Relaxed structures: Fm-3m BaS(100) on P63/m LaBr3(11-20)

3 cells of BaS(100) on 1 of LaBr3(11-20), with [011] along [0001]; the film is strained by +1.9% and +0.0% in the plane and −0.1% along its normal. The learned potential PET-MAD placed the film on the substrate, for up to three pairs of terminations. DFT then relaxed up to 6 Å on each side of the interface, with the rest of the substrate held and the rest of the film rigid, and the same atoms of each slab alone.

The interface (18 Ba, 30 Br, 10 La and 18 S atoms), relaxed in r2SCAN+rVV10:
76
Lattice="4.5152 0 0 0 13.8097 0 0 0 51.84" pbc="T T F"
Br 3.391 11.429 6.664
Br 1.132 0.563 7.372
Br 1.131 4.007 7.634
La 3.385 2.316 8.734
La 1.127 11.553 8.671
Br 3.39 9.52 9.51
Br 3.386 13.232 9.947
Br 3.388 4.839 10.525
Br 1.131 2.053 10.817
Br 1.13 7.487 11.408
Br 1.128 11.137 11.8
La 1.129 4.603 12.647
La 3.386 9.207 12.647
Br 3.386 2.658 13.494
Br 3.386 6.309 13.909
Br 3.386 11.747 14.526
Br 1.129 8.967 14.755
Br 1.129 0.595 15.372
Br 1.129 4.247 15.787
La 3.386 2.302 16.634
La 1.129 11.508 16.634
Br 3.386 9.563 17.481
Br 3.386 13.214 17.895
Br 3.386 4.843 18.512
Br 1.129 2.062 18.742
Br 1.129 7.5 19.359
Br 1.129 11.152 19.773
La 1.129 4.603 20.62
La 3.386 9.207 20.62
Br 3.373 2.632 21.435
Br 3.385 6.313 21.861
Br 3.407 11.701 22.521
Br 1.152 8.943 22.77
Br 1.097 0.496 23.27
Br 1.095 4.281 23.728
La 3.302 2.209 24.498
La 1.181 11.445 24.626
Br 3.5 9.711 25.703
Br 3.384 13.241 25.929
Br 0.965 2.337 26.494
Ba 0.312 9.138 29.247
S 2.532 11.459 29.236
Ba 0.397 4.556 29.333
S 2.615 6.843 29.288
Ba 0.371 13.8 29.304
S 2.711 2.263 29.427
Ba 2.618 6.866 32.433
S 0.352 9.165 32.401
Ba 2.61 11.458 32.412
S 0.361 13.749 32.433
Ba 2.625 2.256 32.481
S 0.368 4.57 32.45
S 2.618 2.256 35.634
Ba 0.36 4.558 35.634
S 2.618 6.86 35.634
Ba 0.36 9.161 35.634
S 2.618 11.463 35.634
Ba 0.36 13.765 35.634
Ba 2.618 2.256 38.825
S 0.36 4.558 38.825
Ba 2.618 6.86 38.825
S 0.36 9.161 38.825
Ba 2.618 11.463 38.825
S 0.36 13.765 38.825
S 2.618 2.262 42.03
Ba 0.364 4.562 42.023
S 2.618 6.865 42.03
Ba 0.364 9.165 42.023
S 2.618 11.468 42.03
Ba 0.364 13.769 42.023
Ba 2.621 2.256 45.146
S 0.362 4.56 45.146
Ba 2.621 6.86 45.146
S 0.362 9.163 45.146
Ba 2.621 11.463 45.146
S 0.362 13.766 45.146

The strained slab of Fm-3m BaS(100) alone (18 Ba and 18 S atoms), relaxed in r2SCAN+rVV10:
36
Lattice="4.5152 0 0 0 13.8097 0 0 0 30.24" pbc="T T F"
S 2.62 2.254 7.206
Ba 0.368 4.552 7.201
S 2.62 6.855 7.203
Ba 0.367 9.154 7.199
S 2.619 11.461 7.203
Ba 0.367 13.758 7.204
Ba 2.621 2.254 10.326
S 0.358 4.559 10.321
Ba 2.615 6.857 10.326
S 0.359 9.163 10.319
Ba 2.618 11.46 10.325
S 0.359 13.765 10.32
S 2.616 2.253 13.528
Ba 0.359 4.554 13.528
S 2.616 6.856 13.528
Ba 0.359 9.158 13.528
S 2.616 11.459 13.528
Ba 0.359 13.761 13.528
Ba 2.616 2.253 16.719
S 0.359 4.554 16.719
Ba 2.616 6.856 16.719
S 0.359 9.158 16.719
Ba 2.616 11.459 16.719
S 0.359 13.761 16.719
S 2.616 2.258 19.925
Ba 0.363 4.559 19.918
S 2.616 6.861 19.925
Ba 0.363 9.162 19.918
S 2.616 11.464 19.925
Ba 0.363 13.765 19.918
Ba 2.619 2.253 23.04
S 0.36 4.556 23.041
Ba 2.619 6.856 23.04
S 0.36 9.159 23.041
Ba 2.619 11.459 23.04
S 0.36 13.763 23.041
